Relaxed structures: P-6m2 MoC(10-10) on I4/mmm ZrAl3(001)

2 cells of MoC(10-10) on 1 of ZrAl3(001), with [1-21-3] along [010]; the film is strained by +0.2% and −2.9% in the plane and +0.8% along its normal. The learned potential PET-MAD placed the film on the substrate, for up to three pairs of terminations. DFT then relaxed up to 6 Å on each side of the interface, with the rest of the substrate held and the rest of the film rigid, and the same atoms of each slab alone.

The interface (12 Al, 10 C, 10 Mo and 4 Zr atoms), relaxed in r2SCAN+rVV10:
36
Lattice="3.994 0 0 0 3.994 0 0 0 40.96" pbc="T T F"
Al 3.988 1.996 6.744
Al 1.994 3.993 6.745
Al 3.989 0 8.849
Zr 1.993 1.996 8.944
Al 1.994 0 10.978
Al 3.991 1.996 10.979
Zr 1.997 1.997 12.997
Al 0 0 13.109
Al 1.997 0 15.25
Al 0 1.997 15.25
Al 1.998 1.996 17.361
Zr 0.001 3.993 17.512
Al 0.002 1.996 19.513
Al 1.999 3.993 19.513
Zr 0.003 3.992 21.512
Al 2 1.995 21.767
C 0.983 0.976 23.358
C 3.018 3.012 23.358
Mo 3.005 0.99 24.198
Mo 0.996 2.999 24.197
C 0.004 1.994 25.881
C 2.001 3.991 25.881
Mo 2.002 1.994 26.742
Mo 0.005 3.991 26.735
C 1.004 0.994 28.417
C 3.001 2.991 28.417
Mo 2.999 0.998 29.273
Mo 1.003 2.995 29.273
C 0.002 1.992 30.956
C 1.999 3.989 30.956
Mo 2.001 1.996 31.812
Mo 0.004 3.993 31.812
C 1.004 0.993 33.53
C 3.001 2.99 33.53
Mo 3.003 0.996 34.263
Mo 1.007 2.993 34.263

The strained slab of P-6m2 MoC(10-10) alone (10 C and 10 Mo atoms), relaxed in r2SCAN+rVV10:
20
Lattice="3.994 0 0 0 3.994 0 0 0 24" pbc="T T F"
C 1.009 0.992 6.613
C 3.006 2.989 6.613
Mo 3.006 0.992 7.224
Mo 1.01 2.989 7.224
C 0.009 1.989 8.949
C 2.006 3.986 8.949
Mo 2.007 1.99 9.78
Mo 0.01 3.987 9.78
C 1.009 0.989 11.462
C 3.006 2.986 11.462
Mo 3.005 0.993 12.318
Mo 1.008 2.99 12.318
C 0.007 1.988 14
C 2.004 3.985 14
Mo 2.007 1.991 14.856
Mo 0.01 3.988 14.856
C 1.01 0.988 16.574
C 3.007 2.985 16.574
Mo 3.009 0.991 17.307
Mo 1.012 2.988 17.307

The interface (12 Al, 10 C, 10 Mo and 4 Zr atoms), relaxed in r2SCAN+rVV10:
36
Lattice="3.994 0 0 0 3.994 0 0 0 40.96" pbc="T T F"
Al 1.994 1.998 6.808
Zr 3.993 3.992 6.98
Al 1.998 0.001 8.935
Al 0 1.996 8.935
Zr 0.004 3.992 10.951
Al 2 1.995 11.12
Al 1.997 0 13.21
Al 0 1.997 13.21
Al 0 0 15.352
Zr 1.997 1.997 15.464
Al 1.997 0 17.488
Al 0 1.997 17.488
Zr 1.997 1.997 19.518
Al 0 0.001 19.597
Al 1.998 0.002 21.73
Al 0.001 1.998 21.73
C 3.012 0.985 23.288
C 0.984 3.013 23.288
Mo 0.997 0.998 24.133
Mo 2.998 2.999 24.133
C 0.001 0.002 25.814
C 1.998 1.999 25.806
Mo 1.999 0.002 26.665
Mo 0.002 1.999 26.665
C 2.998 0.999 28.342
C 1.001 2.996 28.342
Mo 1 1.003 29.198
Mo 2.997 2.999 29.198
C 3.993 0 30.88
C 1.996 1.997 30.88
Mo 1.998 0.004 31.736
Mo 0.001 2.001 31.736
C 2.998 0.998 33.455
C 1.001 2.995 33.455
Mo 1.004 1 34.187
Mo 3.001 2.997 34.187
